Relaxed point defects in Li2RhO3 (C2/m)

Each is one defect in a periodic cell, named by the atoms that it adds and removes. Nearby atoms may have rearranged, and its site needn't be the most stable one. Unless it was free, the lattice is the bulk crystal's, which may come from another functional.

One O vacancy (Li32O47Rh16, net moment 16 μB), relaxed in r2SCAN:
95
Lattice="10.2002 0 -0.0077 -3.4543 0 9.5999 -3.373 -8.6765 -4.7961" pbc="T T T"
Li 1.741 -8.671 -4.782
O -2.567 -7.185 -3.569
O 5.213 -8.671 -3.531
O 2.554 -7.167 -3.485
Li 3.449 -8.669 -2.403
Rh 0.866 -7.263 -2.389
Rh 6.074 -7.164 -2.403
Rh -1.779 -5.858 -2.396
Rh 3.437 -5.744 -2.394
O -0.823 -7.202 -1.277
O 4.434 -7.079 -1.29
O 1.751 -5.852 -1.29
O -1.044 -4.399 -1.263
O 1.712 -2.836 -1.282
O 6.815 -2.84 -1.279
O -3.425 -8.654 -1.248
O 4.216 -4.32 -1.235
Li 5.117 -8.646 -0.011
Li 2.48 -7.282 0.038
Li -0.032 -5.746 0.006
Li 2.508 -4.321 -0.02
Li 0.039 -2.924 0.002
Li 5.109 -2.938 -0.002
Li 2.553 -1.393 0
Li 7.628 -1.382 0.012
Li -0.007 -0.022 -0.007
Li -2.478 -7.415 0.051
Li 4.912 -5.696 0.124
Li -2.48 -4.188 0.111
O 3.447 -8.668 1.22
O 5.998 -4.35 1.19
O 0.881 -4.339 1.217
O 3.449 -0.005 1.226
O -4.28 -7.159 1.275
O 0.808 -7.171 1.291
O -1.753 -5.852 1.266
O 3.35 -5.845 1.288
O -1.739 -2.83 1.298
O 3.367 -2.828 1.288
O 0.819 -1.515 1.288
O 5.932 -1.503 1.286
Li -3.422 -8.669 2.412
Li 1.682 -8.665 2.411
Rh 4.241 -7.252 2.4
Rh -0.865 -7.249 2.408
Rh -3.414 -5.758 2.4
Rh 1.679 -5.76 2.402
Li -0.856 -4.342 2.407
Li 4.235 -4.327 2.404
Rh 1.694 -2.922 2.4
Rh 6.787 -2.92 2.401
Rh -0.848 -1.44 2.413
Rh 4.249 -1.424 2.4
Li 1.714 -0.052 2.399
O -2.54 -7.163 3.517
O 2.565 -7.167 3.51
O 0.006 -5.84 3.515
O 5.111 -5.84 3.506
O 0.03 -2.84 3.523
O 5.11 -2.837 3.512
O 2.57 -1.513 3.51
O 7.671 -1.517 3.511
O -0.067 -8.665 3.594
O -2.626 -4.343 3.582
O 2.481 -4.34 3.575
O 5.054 0 3.579
Li -4.226 -7.286 4.77
Li 0.846 -7.271 4.819
Li -1.689 -5.738 4.793
Li 3.369 -5.698 4.755
Li 0.797 -4.318 4.793
Li 5.906 -4.346 4.822
Li -1.739 -2.945 4.808
Li 3.375 -2.93 4.784
Li 0.835 -1.42 4.797
Li 5.949 -1.394 4.784
Li 3.394 -0.024 4.805
O -0.855 -4.335 6.038
O 1.718 -0.003 6.033
O -3.483 -5.882 6.105
O 1.663 -5.79 6.102
O 4.233 -4.354 6.079
O -3.494 -2.823 6.103
O 1.615 -2.798 6.071
O -0.932 -1.504 6.085
O 4.164 -1.496 6.087
Li 2.457 -4.221 7.061
Li -2.6 -4.352 7.166
Rh -0.057 -2.893 7.203
Rh 5.028 -2.886 7.206
Rh -2.598 -1.419 7.201
Rh 2.5 -1.409 7.21
O 0.829 -1.495 8.31
O 5.942 -1.515 8.318
O -1.79 0 8.373
